Relaxed surfaces of Hg2Mg5Rh4 (P4/mmm)

Miller indices refer to the conventional cell with roughly a = 3.2 Å, c = 35.5 Å. A slab's termination, or an adsorbate's site, needn't be the most stable one. Unless it was free, the lattice is the bulk crystal's, which may come from another functional.

A (001) slab (4 Hg, 10 Mg and 8 Rh atoms), relaxed in r2SCAN with the first 17 atoms held:
22
Lattice="3.1562 0 0 0 3.1562 0 0 0 48.4575" pbc="T T F"
Mg 1.578 1.578 11.554
Rh 0 0 12.965
Mg 1.578 1.578 14.512
Rh 0 0 16.02
Mg 1.578 1.578 17.516
Rh 0 0 19.016
Mg 1.578 1.578 20.516
Rh 0 0 22.058
Mg 1.578 1.578 23.462
Hg 0 0 25.408
Mg 1.578 1.578 27.354
Rh 0 0 28.757
Mg 1.578 1.578 30.299
Rh 0 0 31.799
Mg 1.578 1.578 33.299
Rh 0 0 34.796
Mg 1.578 1.578 36.303
Hg 1.578 1.578 6.835
Hg 0 0 9.47
Rh 0 0 37.855
Mg 1.578 1.578 39.285
Hg 0 0 41.375

A (001) slab (8 Hg, 20 Mg and 16 Rh atoms), relaxed in r2SCAN:
44
Lattice="3.1562 0 0 0 6.3123 0 0 0 50.8155" pbc="T T F"
Hg 1.578 4.734 6.952
Hg 0 0.048 9.376
Hg 0 3.108 9.376
Mg 1.578 1.578 11.511
Mg 1.578 4.734 11.487
Rh 0 3.158 12.928
Rh 0 6.31 12.928
Mg 1.578 1.578 14.479
Mg 1.578 4.734 14.476
Rh 0 3.157 15.994
Rh 0 6.311 15.994
Mg 1.578 1.578 17.489
Mg 1.578 4.734 17.49
Rh 0 0 18.993
Rh 0 3.156 18.993
Mg 1.578 1.578 20.491
Mg 1.578 4.734 20.492
Rh 0 0.001 22.032
Rh 0 3.155 22.032
Mg 1.578 1.578 23.442
Mg 1.578 4.734 23.441
Hg 0 0 25.408
Hg 0 3.156 25.408
Mg 1.578 1.578 27.375
Mg 1.578 4.734 27.373
Rh 0 3.157 28.784
Rh 0 6.311 28.784
Mg 1.578 1.578 30.324
Mg 1.578 4.734 30.325
Rh 0 0 31.822
Rh 0 3.156 31.822
Mg 1.578 1.578 33.326
Mg 1.578 4.734 33.327
Rh 0 0.001 34.822
Rh 0 3.155 34.822
Mg 1.578 1.578 36.339
Mg 1.578 4.734 36.336
Rh 0 0.002 37.887
Rh 0 3.154 37.887
Mg 1.578 1.578 39.329
Mg 1.578 4.734 39.305
Hg 0 3.204 41.44
Hg 0 6.265 41.44
Hg 1.578 1.578 43.864

A (001) slab (4 Hg, 10 Mg and 8 Rh atoms), relaxed in RPBE with the first 18 atoms held:
22
Lattice="3.1933 0 0 0 3.1933 0 0 0 50.6924" pbc="T T F"
Mg 1.597 1.597 12.354
Rh 0 0 13.824
Mg 1.597 1.597 15.417
Rh 0 0 16.979
Mg 1.597 1.597 18.513
Rh 0 0 20.054
Mg 1.597 1.597 21.606
Rh 0 0 23.182
Mg 1.597 1.597 24.66
Hg 0 0 26.794
Mg 1.597 1.597 28.929
Rh 0 0 30.407
Mg 1.597 1.597 31.983
Rh 0 0 33.535
Mg 1.597 1.597 35.075
Rh 0 0 36.61
Mg 1.597 1.597 38.172
Rh 0 0 39.765
Hg 1.597 1.597 6.718
Hg 0 0 10.094
Mg 1.597 1.597 41.231
Hg 0 0 43.547

A (001) slab with Cl added as an adsorbate (1 Cl, 16 Hg, 40 Mg and 32 Rh atoms), relaxed in RPBE with the first 80 atoms held:
89
Lattice="6.3866 0 0 0 6.3866 0 0 0 50.6924" pbc="T T F"
Hg 1.597 1.597 5.468
Hg 4.79 1.597 5.468
Hg 1.597 4.79 5.468
Hg 4.79 4.79 5.468
Hg 0 0 8.844
Hg 3.193 0 8.844
Hg 0 3.193 8.844
Hg 3.193 3.193 8.844
Mg 1.597 1.597 11.104
Mg 4.79 1.597 11.104
Mg 1.597 4.79 11.104
Mg 4.79 4.79 11.104
Rh 0 0 12.574
Rh 3.193 0 12.574
Rh 0 3.193 12.574
Rh 3.193 3.193 12.574
Mg 1.597 1.597 14.167
Mg 4.79 1.597 14.167
Mg 1.597 4.79 14.167
Mg 4.79 4.79 14.167
Rh 0 0 15.729
Rh 3.193 0 15.729
Rh 0 3.193 15.729
Rh 3.193 3.193 15.729
Mg 1.597 1.597 17.263
Mg 4.79 1.597 17.263
Mg 1.597 4.79 17.263
Mg 4.79 4.79 17.263
Rh 0 0 18.804
Rh 3.193 0 18.804
Rh 0 3.193 18.804
Rh 3.193 3.193 18.804
Mg 1.597 1.597 20.356
Mg 4.79 1.597 20.356
Mg 1.597 4.79 20.356
Mg 4.79 4.79 20.356
Rh 0 0 21.932
Rh 3.193 0 21.932
Rh 0 3.193 21.932
Rh 3.193 3.193 21.932
Mg 1.597 1.597 23.41
Mg 4.79 1.597 23.41
Mg 1.597 4.79 23.41
Mg 4.79 4.79 23.41
Hg 0 0 25.544
Hg 3.193 0 25.544
Hg 0 3.193 25.544
Hg 3.193 3.193 25.544
Mg 1.597 1.597 27.679
Mg 4.79 1.597 27.679
Mg 1.597 4.79 27.679
Mg 4.79 4.79 27.679
Rh 0 0 29.157
Rh 3.193 0 29.157
Rh 0 3.193 29.157
Rh 3.193 3.193 29.157
Mg 1.597 1.597 30.733
Mg 4.79 1.597 30.733
Mg 1.597 4.79 30.733
Mg 4.79 4.79 30.733
Rh 0 0 32.285
Rh 3.193 0 32.285
Rh 0 3.193 32.285
Rh 3.193 3.193 32.285
Mg 1.597 1.597 33.825
Mg 4.79 1.597 33.825
Mg 1.597 4.79 33.825
Mg 4.79 4.79 33.825
Rh 0 0 35.36
Rh 3.193 0 35.36
Rh 0 3.193 35.36
Rh 3.193 3.193 35.36
Mg 1.597 1.597 36.922
Mg 4.79 1.597 36.922
Mg 1.597 4.79 36.922
Mg 4.79 4.79 36.922
Rh 0 0 38.515
Rh 3.193 0 38.515
Rh 0 3.193 38.515
Rh 3.193 3.193 38.515
Mg 1.598 1.595 39.996
Mg 4.788 1.593 39.995
Mg 1.605 4.792 39.974
Mg 4.78 4.791 39.975
Hg 0.115 3.135 42.205
Hg 6.245 0.097 42.254
Hg 3.286 3.158 42.35
Hg 3.07 6.337 42.376
Cl 6.336 4.763 44.413
